Relaxed crystal structures

Ba2Ir3O10 (C2/m), relaxed in r2SCAN:
{"group": "C2/m", "cell": {"a": 18.256, "b": 6.082, "c": 7.629, "beta": 112.65}, "sites": [["Ba", "4i", 0.114, 0, 0.7195], ["Ba", "4i", 0.2154, 0, 0.3035], ["Ir", "4g", 0, 0.2474, 0], ["Ir", "4i", 0.3226, 0, 0.9846], ["Ir", "4i", 0.4211, 0, 0.5332], ["O", "4e", 0.25, 0.25, 0], ["O", "4h", 0, 0.295, 0.5], ["O", "4i", 0.022, 0, 0.1752], ["O", "4i", 0.2707, 0, 0.7288], ["O", "4i", 0.3675, 0, 0.2613], ["O", "4i", 0.4754, 0, 0.816], ["O", "8j", 0.1087, 0.2555, 0.017], ["O", "8j", 0.1428, 0.2703, 0.4574]]}

Ti2Ir3O10 (Cmmm), relaxed in r2SCAN:
{"group": "Cmmm", "cell": {"a": 32.092, "b": 6.39, "c": 3.09}, "sites": [["Ir", "2a", 0, 0, 0], ["Ir", "2c", 0.5, 0, 0.5], ["Ir", "4g", 0.4001, 0, 0], ["Ir", "4h", 0.0995, 0, 0.5], ["Ti", "4g", 0.1999, 0, 0], ["Ti", "4h", 0.2994, 0, 0.5], ["O", "4j", 0, 0.1937, 0.5], ["O", "4g", 0.4616, 0, 0], ["O", "8q", 0.0998, 0.3056, 0.5], ["O", "4g", 0.0608, 0, 0], ["O", "4g", 0.1389, 0, 0], ["O", "8q", 0.1998, 0.1939, 0.5], ["O", "4g", 0.3386, 0, 0], ["O", "4g", 0.2613, 0, 0]]}

Ti3Ir2O10 (Cmmm), relaxed in r2SCAN:
{"group": "Cmmm", "cell": {"a": 32.162, "b": 6.448, "c": 3.049}, "sites": [["Ir", "2a", 0, 0, 0], ["Ir", "2c", 0.5, 0, 0.5], ["Ir", "4g", 0.4004, 0, 0], ["Ti", "4h", 0.1006, 0, 0.5], ["Ti", "4g", 0.1999, 0, 0], ["Ti", "4h", 0.2996, 0, 0.5], ["O", "4j", 0, 0.195, 0.5], ["O", "4g", 0.4609, 0, 0], ["O", "8q", 0.0997, 0.3034, 0.5], ["O", "4g", 0.0617, 0, 0], ["O", "4g", 0.1392, 0, 0], ["O", "8q", 0.2002, 0.1945, 0.5], ["O", "4g", 0.3392, 0, 0], ["O", "4g", 0.2615, 0, 0]]}

Sn2Ir3O10 (Cmmm), relaxed in r2SCAN:
{"group": "Cmmm", "cell": {"a": 32.549, "b": 6.49, "c": 3.18}, "sites": [["Ir", "2a", 0, 0, 0], ["Ir", "2c", 0.5, 0, 0.5], ["Ir", "4g", 0.4032, 0, 0], ["Ir", "4h", 0.0968, 0, 0.5], ["Sn", "4g", 0.198, 0, 0], ["Sn", "4h", 0.3017, 0, 0.5], ["O", "4j", 0, 0.1914, 0.5], ["O", "4g", 0.4631, 0, 0], ["O", "8q", 0.0972, 0.3076, 0.5], ["O", "4g", 0.0597, 0, 0], ["O", "4g", 0.1345, 0, 0], ["O", "8q", 0.198, 0.1935, 0.5], ["O", "4g", 0.3419, 0, 0], ["O", "4g", 0.2613, 0, 0]]}

Ti3Ir2O10 (Pmma), relaxed in r2SCAN:
{"group": "Pmma", "cell": {"a": 6.428, "b": 3.046, "c": 32.22}, "sites": [["Ir", "2e", 0.25, 0, 0.0498], ["Ir", "2e", 0.25, 0, 0.8499], ["Ir", "2f", 0.25, 0.5, 0.1495], ["Ir", "2f", 0.25, 0.5, 0.9501], ["Ti", "2e", 0.25, 0, 0.2499], ["Ti", "2e", 0.25, 0, 0.4493], ["Ti", "2e", 0.25, 0, 0.6491], ["Ti", "2f", 0.25, 0.5, 0.3496], ["Ti", "2f", 0.25, 0.5, 0.5493], ["Ti", "2f", 0.25, 0.5, 0.749], ["O", "2e", 0.25, 0, 0.1103], ["O", "2e", 0.25, 0, 0.9891], ["O", "2e", 0.25, 0, 0.1892], ["O", "2e", 0.25, 0, 0.3115], ["O", "2e", 0.25, 0, 0.3893], ["O", "2e", 0.25, 0, 0.5111], ["O", "2e", 0.25, 0, 0.589], ["O", "2e", 0.25, 0, 0.711], ["O", "2e", 0.25, 0, 0.7885], ["O", "2e", 0.25, 0, 0.9112], ["O", "4j", 0.4454, 0.5, 0.0498], ["O", "4j", 0.4441, 0.5, 0.25], ["O", "4j", 0.4451, 0.5, 0.4502], ["O", "4j", 0.445, 0.5, 0.6499], ["O", "4j", 0.4461, 0.5, 0.8501]]}

Ge2Ru3O10 (Cmmm), relaxed in r2SCAN:
{"group": "Cmmm", "cell": {"a": 31.695, "b": 6.328, "c": 3.016}, "sites": [["Ru", "2a", 0, 0, 0], ["Ru", "2c", 0.5, 0, 0.5], ["Ru", "4g", 0.3992, 0, 0], ["Ru", "4h", 0.102, 0, 0.5], ["Ge", "4g", 0.2015, 0, 0], ["Ge", "4h", 0.2983, 0, 0.5], ["O", "4j", 0, 0.1979, 0.5], ["O", "4g", 0.4596, 0, 0], ["O", "8q", 0.1017, 0.3021, 0.5], ["O", "4g", 0.0614, 0, 0], ["O", "4g", 0.1424, 0, 0], ["O", "8q", 0.2013, 0.1943, 0.5], ["O", "4g", 0.3359, 0, 0], ["O", "4g", 0.2606, 0, 0]]}

Ge3Ru2O10 (Cmmm), relaxed in r2SCAN:
{"group": "Cmmm", "cell": {"a": 31.867, "b": 6.369, "c": 2.915}, "sites": [["Ge", "2a", 0, 0, 0], ["Ge", "2c", 0.5, 0, 0.5], ["Ge", "4g", 0.4027, 0, 0], ["Ge", "4h", 0.0975, 0, 0.5], ["Ru", "4g", 0.1989, 0, 0], ["Ru", "4h", 0.3017, 0, 0.5], ["O", "4j", 0, 0.1931, 0.5], ["O", "4g", 0.4624, 0, 0], ["O", "8q", 0.0974, 0.3068, 0.5], ["O", "4g", 0.0598, 0, 0], ["O", "4g", 0.1352, 0, 0], ["O", "8q", 0.1982, 0.2023, 0.5], ["O", "4g", 0.3435, 0, 0], ["O", "4g", 0.2596, 0, 0]]}

Ge2Ir3O10 (Cmmm), relaxed in r2SCAN:
{"group": "Cmmm", "cell": {"a": 31.586, "b": 6.297, "c": 3.068}, "sites": [["Ir", "2a", 0, 0, 0], ["Ir", "2c", 0.5, 0, 0.5], ["Ir", "4g", 0.3983, 0, 0], ["Ir", "4h", 0.1018, 0, 0.5], ["Ge", "4g", 0.2013, 0, 0], ["Ge", "4h", 0.298, 0, 0.5], ["O", "4j", 0, 0.1937, 0.5], ["O", "4g", 0.4607, 0, 0], ["O", "8q", 0.102, 0.3055, 0.5], ["O", "4g", 0.0621, 0, 0], ["O", "4g", 0.142, 0, 0], ["O", "8q", 0.2011, 0.1943, 0.5], ["O", "4g", 0.335, 0, 0], ["O", "4g", 0.2603, 0, 0]]}

Ge2Ru3O10 (P-421m), relaxed in r2SCAN:
{"group": "P-42_1m", "cell": {"a": 4.465, "c": 15.139}, "sites": [["Ru", "2c", 0, 0.5, 0.0499], ["Ru", "2c", 0, 0.5, 0.257], ["Ru", "2c", 0, 0.5, 0.8425], ["Ge", "2c", 0, 0.5, 0.4529], ["Ge", "2c", 0, 0.5, 0.6414], ["O", "4e", 0.3073, 0.8073, 0.052], ["O", "4e", 0.3093, 0.8093, 0.2607], ["O", "4e", 0.3067, 0.8067, 0.8448], ["O", "4e", 0.3064, 0.8064, 0.4524], ["O", "4e", 0.3036, 0.8036, 0.6405]]}

Ge2Ru3O10 (P21/c), relaxed in r2SCAN:
{"group": "P2_1/c", "cell": {"a": 7.624, "b": 7.68, "c": 7.385, "beta": 120.6}, "sites": [["Ru", "2a", 0, 0, 0], ["Ru", "4e", 0.7515, 0.2396, 0.5112], ["Ge", "4e", 0.2571, 0.1244, 0.7466], ["O", "4e", 0.7901, 0.1578, 0.7839], ["O", "4e", 0.7664, -0.0013, 0.0647], ["O", "4e", 0.466, 0.2637, 0.8647], ["O", "4e", 0.2286, 1.005, 0.5357], ["O", "4e", 0.0558, 0.2241, 0.1595]]}
